Relaxed structures: P3121 Se(10-10) on P63/mmc SrAgP(0001)

3 cells of Se(10-10) on 4 of SrAgP(0001), with [1-210] along [2-1-10]; the film is strained by +1.9% and +0.8% in the plane and −0.7% along its normal. The learned potential PET-MAD placed the film on the substrate, for up to three pairs of terminations. DFT then relaxed up to 6 Å on each side of the interface, with the rest of the substrate held and the rest of the film rigid, and the same atoms of each slab alone.

The strained slab of P3121 Se(10-10) alone (Se54), relaxed in r2SCAN+rVV10:
54
Lattice="-2.197 3.8053 0 -13.1819 -7.6106 0 0 0 33.6" pbc="T T F"
Se -11.917 -6.002 6.637
Se -7.521 -3.466 6.639
Se -3.127 -0.929 6.637
Se -14.875 -4.283 7.454
Se -10.481 -1.746 7.457
Se -6.085 0.791 7.456
Se -10.483 -5.139 8.319
Se -6.087 -2.602 8.32
Se -1.694 -0.064 8.318
Se -13.049 -4.087 10.393
Se -8.655 -1.551 10.394
Se -4.262 0.986 10.394
Se -13.782 -6.199 11.231
Se -9.388 -3.663 11.232
Se -4.994 -1.126 11.232
Se -11.583 -3.235 12.081
Se -7.189 -0.699 12.081
Se -2.795 1.838 12.081
Se -11.943 -5.985 14.09
Se -7.549 -3.448 14.09
Se -3.155 -0.911 14.09
Se -14.9 -4.281 14.932
Se -10.506 -1.745 14.932
Se -6.112 0.792 14.932
Se -10.484 -5.138 15.79
Se -6.091 -2.601 15.79
Se -1.697 -0.064 15.79
Se -13.041 -4.082 17.8
Se -8.647 -1.545 17.8
Se -4.253 0.992 17.8
Se -13.801 -6.184 18.641
Se -9.407 -3.647 18.641
Se -5.013 -1.11 18.641
Se -11.583 -3.235 19.5
Se -7.189 -0.699 19.5
Se -2.795 1.838 19.5
Se -11.943 -5.985 21.509
Se -7.549 -3.448 21.509
Se -3.155 -0.911 21.509
Se -14.9 -4.281 22.351
Se -10.506 -1.745 22.351
Se -6.112 0.792 22.351
Se -10.491 -5.147 23.196
Se -6.097 -2.611 23.196
Se -1.703 -0.074 23.196
Se -13.089 -4.099 25.326
Se -8.695 -1.562 25.326
Se -4.301 0.975 25.326
Se -13.815 -6.183 26.225
Se -9.421 -3.646 26.225
Se -5.027 -1.109 26.225
Se -11.608 -3.29 27.006
Se -7.214 -0.753 27.006
Se -2.82 1.784 27.006

The interface (Ag24P24Se54Sr24), relaxed in r2SCAN+rVV10:
126
Lattice="-2.197 3.8053 0 -13.1819 -7.6106 0 0 0 60.48" pbc="T T F"
Ag -10.6 -1.047 6.812
Ag -4.009 2.758 6.812
P -8.851 -2.574 7.431
P -2.261 1.231 7.431
Sr -8.889 -0.06 9.121
Sr -2.298 3.746 9.121
Sr -10.889 -3.749 9.215
Sr -4.298 0.056 9.215
Ag -10.999 -6.35 11.142
Ag -4.408 -2.545 11.142
P -13.165 -5.064 11.18
Ag -8.76 -2.523 11.225
P -6.574 -1.258 11.18
Ag -2.17 1.282 11.225
P -8.799 -5.079 11.278
P -2.208 -1.274 11.278
Sr -10.985 -3.805 13.266
Sr -6.591 -3.805 13.266
Sr -4.394 0 13.266
Sr 0 0 13.266
P -10.985 -6.342 15.329
Ag -13.182 -5.074 15.329
Ag -8.788 -5.074 15.329
P -8.788 -2.537 15.329
P -4.394 -2.537 15.329
Ag -6.591 -1.268 15.329
Ag -2.197 -1.268 15.329
P -2.197 1.268 15.329
Sr -10.985 -3.805 17.391
Sr -6.591 -3.805 17.391
Sr -4.394 0 17.391
Sr 0 0 17.391
Ag -10.985 -6.342 19.454
P -13.182 -5.074 19.454
P -8.788 -5.074 19.454
Ag -8.788 -2.537 19.454
Ag -4.394 -2.537 19.454
P -6.591 -1.268 19.454
P -2.197 -1.268 19.454
Ag -2.197 1.268 19.454
Sr -10.985 -3.805 21.517
Sr -6.591 -3.805 21.517
Sr -4.394 0 21.517
Sr 0 0 21.517
P -10.985 -6.342 23.58
Ag -13.182 -5.074 23.58
Ag -8.788 -5.074 23.58
P -8.788 -2.537 23.58
P -4.394 -2.537 23.58
Ag -6.591 -1.268 23.58
Ag -2.197 -1.268 23.58
P -2.197 1.268 23.58
Sr -10.985 -3.805 25.642
Sr -6.591 -3.805 25.642
Sr -4.394 0 25.642
Sr 0 0 25.642
P -13.19 -5.071 27.63
P -10.949 -1.268 27.561
Ag -13.158 -2.538 27.703
Ag -8.761 -2.542 27.679
P -2.233 -1.249 27.729
Ag -6.578 1.241 27.842
Ag -2.25 1.3 27.752
P -6.584 -1.289 27.85
Sr -13.172 -7.433 29.703
Sr -10.911 -3.839 29.654
Sr -8.875 -0.097 29.781
Sr -4.334 -0.056 29.983
P -13.026 -2.599 31.34
Se -2.117 1.612 31.441
Se -11.122 -1.431 31.64
P -6.737 0.876 31.734
Ag -6.594 -1.54 32.168
Ag -12.616 -4.921 32.314
Se -3.136 0.09 33.054
Se -6.633 1.221 33.966
Se -7.96 -2.266 34.347
Se -12.893 -6.619 34.443
Se -10.025 -0.902 34.501
Se -4.226 1.212 34.691
Se -13.124 -3.957 34.754
Se -10.649 -3.526 37.097
Se -6.209 -1.068 37.083
Se -1.884 1.529 37.126
Se -11.407 -5.62 37.935
Se -2.616 -0.572 37.949
Se -7 -3.115 37.99
Se -13.6 -5.2 38.781
Se -9.206 -2.663 38.781
Se -4.812 -0.126 38.781
Se -9.565 -5.412 40.791
Se -5.171 -2.875 40.791
Se -0.777 -0.338 40.791
Se -12.522 -3.709 41.632
Se -8.128 -1.172 41.632
Se -3.734 1.365 41.632
Se -12.501 -7.102 42.491
Se -8.107 -4.566 42.491
Se -3.713 -2.029 42.491
Se -10.664 -3.509 44.5
Se -6.27 -0.973 44.5
Se -1.876 1.564 44.5
Se -11.424 -5.612 45.342
Se -7.03 -3.075 45.342
Se -2.636 -0.538 45.342
Se -13.6 -5.2 46.201
Se -9.206 -2.663 46.201
Se -4.812 -0.126 46.201
Se -9.565 -5.412 48.21
Se -5.171 -2.875 48.21
Se -0.777 -0.338 48.21
Se -12.522 -3.709 49.052
Se -8.128 -1.172 49.052
Se -3.734 1.365 49.052
Se -12.507 -7.112 49.896
Se -8.113 -4.575 49.896
Se -3.719 -2.038 49.896
Se -10.711 -3.526 52.026
Se -6.317 -0.99 52.026
Se -1.923 1.547 52.026
Se -11.437 -5.61 52.925
Se -7.043 -3.074 52.925
Se -2.649 -0.537 52.925
Se -13.624 -5.254 53.706
Se -9.23 -2.717 53.706
Se -4.836 -0.181 53.706
